Relaxed point defects in Si7Pt5AlCd2 (P3m1)

Each is one defect in a periodic cell, named by the atoms that it adds and removes. Nearby atoms may have rearranged, and its site needn't be the most stable one. Unless it was free, the lattice is the bulk crystal's, which may come from another functional.

One interstitial He atom (Al4Cd8HePt20Si28), relaxed in r2SCAN with the lattice free:
61
Lattice="4.1052 7.1105 0 0 -14.2209 0 0 28.4418 -17.947" pbc="T T T"
Si 2.054 20.145 -16.768
Si 0.013 23.707 -16.763
Si 4.095 23.707 -16.763
Si 2.054 27.242 -16.763
Pt 0.001 14.219 -16.08
Pt 2.054 17.775 -16.08
Pt 0.002 21.329 -16.08
Pt 2.054 24.885 -16.09
Al 0 11.85 -15.352
Al 0.002 18.96 -15.352
Al 2.054 22.514 -15.352
Al 2.054 15.404 -15.329
Si 0.001 14.219 -13.644
Si 2.054 17.775 -13.644
Si 0.001 21.33 -13.644
Si 2.054 24.885 -13.648
Pt 0 11.85 -12.795
Pt 2.054 15.404 -12.789
Pt 0.002 18.96 -12.795
Pt 2.054 22.514 -12.795
Si 0.002 9.479 -11.988
Si 2.054 13.034 -11.988
Si 0.001 16.59 -11.988
Si 2.054 20.145 -11.986
Si 0.002 4.739 -10.258
Si 2.054 8.293 -10.258
Si 0.001 11.849 -10.258
Si 2.054 15.404 -10.255
Pt 0.002 2.368 -9.614
Pt 2.054 5.924 -9.61
Pt 0 9.478 -9.614
Pt 2.054 13.035 -9.614
Cd 0.003 -0.001 -8.163
Cd 2.054 3.551 -8.163
Cd 2.054 10.664 -8.176
Cd 4.105 14.22 -8.163
Cd 2.054 5.924 -6.504
Cd 0.014 9.486 -6.515
Cd 4.093 9.486 -6.515
Cd 2.054 13.019 -6.515
Pt 0.002 -2.372 -4.889
Pt 2.054 1.183 -4.941
Pt 0 4.738 -4.889
Pt 2.054 8.295 -4.889
Si 2.054 -3.557 -4.48
Si 0.006 0.001 -4.5
Si 2.054 3.548 -4.5
Si 4.101 14.222 -4.5
Si 2.054 1.183 -2.585
Si 0.002 -9.482 -2.518
Si 2.054 -5.928 -2.518
Si 0.001 -2.371 -2.518
Pt 0.005 0 -1.967
Pt 4.103 0 -1.967
Pt 2.054 3.549 -1.967
Pt 2.054 -3.557 -1.947
Si 0.013 -4.735 -1.156
Si 4.094 -4.735 -1.156
Si 2.054 -1.201 -1.156
Si 2.054 -8.297 -1.148
He 2.054 1.183 -0.025
